Relaxed crystal structures

Rb3Pd2Sc3Se10 (Cm), relaxed in r2SCAN+rVV10:
{"group": "Cm", "cell": {"a": 32.529, "b": 3.876, "c": 11.903, "beta": 137.07}, "sites": [["Sc", "2a", 0, 0, 0], ["Sc", "2a", 0.3978, 0, -0.011], ["Sc", "2a", 0.5996, 0, 0.0023], ["Pd", "2a", 0.2, 0, -0.0054], ["Pd", "2a", 0.7958, 0, -0.0078], ["Se", "2a", 0.5152, 0, 0.191], ["Se", "2a", 0.4841, 0, 0.8119], ["Se", "2a", 0.9062, 0, 0.1664], ["Se", "2a", 0.0894, 0, 0.8234], ["Se", "2a", 0.3085, 0, 0.1517], ["Se", "2a", 0.687, 0, 0.8339], ["Se", "2a", 0.7173, 0, 0.1628], ["Se", "2a", 0.2802, 0, 0.8267], ["Se", "2a", 0.1218, 0, 0.1951], ["Se", "2a", 0.8774, 0, 0.7995], ["Rb", "2a", 0.6663, 0, 0.4929], ["Rb", "2a", 0.3352, 0, 0.5001], ["Rb", "2a", 0.5165, 0, 0.4927]]}

BaPdSc2Se6 (C2/m), relaxed in r2SCAN+rVV10:
{"group": "C2/m", "cell": {"a": 24.997, "b": 3.905, "c": 19.305, "beta": 141.66}, "sites": [["Ba", "2a", 0, 0, 0], ["Ba", "2d", 0, 0.5, 0.5], ["Sc", "4i", 0.2526, 0, 0.9244], ["Sc", "4i", 0.7533, 0, 0.7523], ["Pd", "4i", 0.2516, 0, 0.5814], ["Se", "4i", 0.3485, 0, 0.1326], ["Se", "4i", 0.8513, 0, 0.9606], ["Se", "4i", 0.3494, 0, 0.7866], ["Se", "4i", 0.8335, 0, 0.6125], ["Se", "4i", 0.3382, 0, 0.4634], ["Se", "4i", 0.8492, 0, 0.3031]]}

Rb3Pd2Sc3Se10 (C2/m), no spin, relaxed in r2SCAN+rVV10:
{"group": "C2/m", "cell": {"a": 32.402, "b": 3.884, "c": 13.248, "beta": 142.45}, "sites": [["Sc", "2a", 0, 0, 0], ["Sc", "4i", 0.5941, 0, -0.0149], ["Pd", "4i", 0.2025, 0, 0.0028], ["Se", "4i", 0.5956, 0, 0.1855], ["Se", "4i", 0.1917, 0, 0.1715], ["Se", "4i", 0.7847, 0, 0.1604], ["Se", "4i", 0.3791, 0, 0.1657], ["Se", "4i", 0.9987, 0, 0.2077], ["Rb", "2c", 0, 0, 0.5], ["Rb", "4i", 0.1719, 0, 0.5048]]}

Rb3Pd2Sc3Se10 (Cm), no spin, relaxed in r2SCAN+rVV10:
{"group": "Cm", "cell": {"a": 32.497, "b": 3.873, "c": 17.257, "beta": 152.04}, "sites": [["Sc", "2a", 0, 0, 0], ["Sc", "2a", 0.3938, 0, -0.0151], ["Sc", "2a", 0.595, 0, -0.0101], ["Pd", "2a", 0.1947, 0, -0.0164], ["Pd", "2a", 0.7936, 0, -0.0107], ["Se", "2a", 0.5525, 0, 0.1876], ["Se", "2a", 0.4436, 0, 0.8079], ["Se", "2a", 0.9401, 0, 0.1663], ["Se", "2a", 0.0473, 0, 0.8073], ["Se", "2a", 0.3369, 0, 0.1471], ["Se", "2a", 0.6517, 0, 0.8257], ["Se", "2a", 0.7449, 0, 0.1511], ["Se", "2a", 0.2426, 0, 0.8213], ["Se", "2a", 0.1578, 0, 0.1849], ["Se", "2a", 0.8362, 0, 0.7959], ["Rb", "2a", 0.6206, 0, 0.4935], ["Rb", "2a", 0.4249, 0, 0.4874], ["Rb", "2a", 0.7648, 0, 0.4898]]}
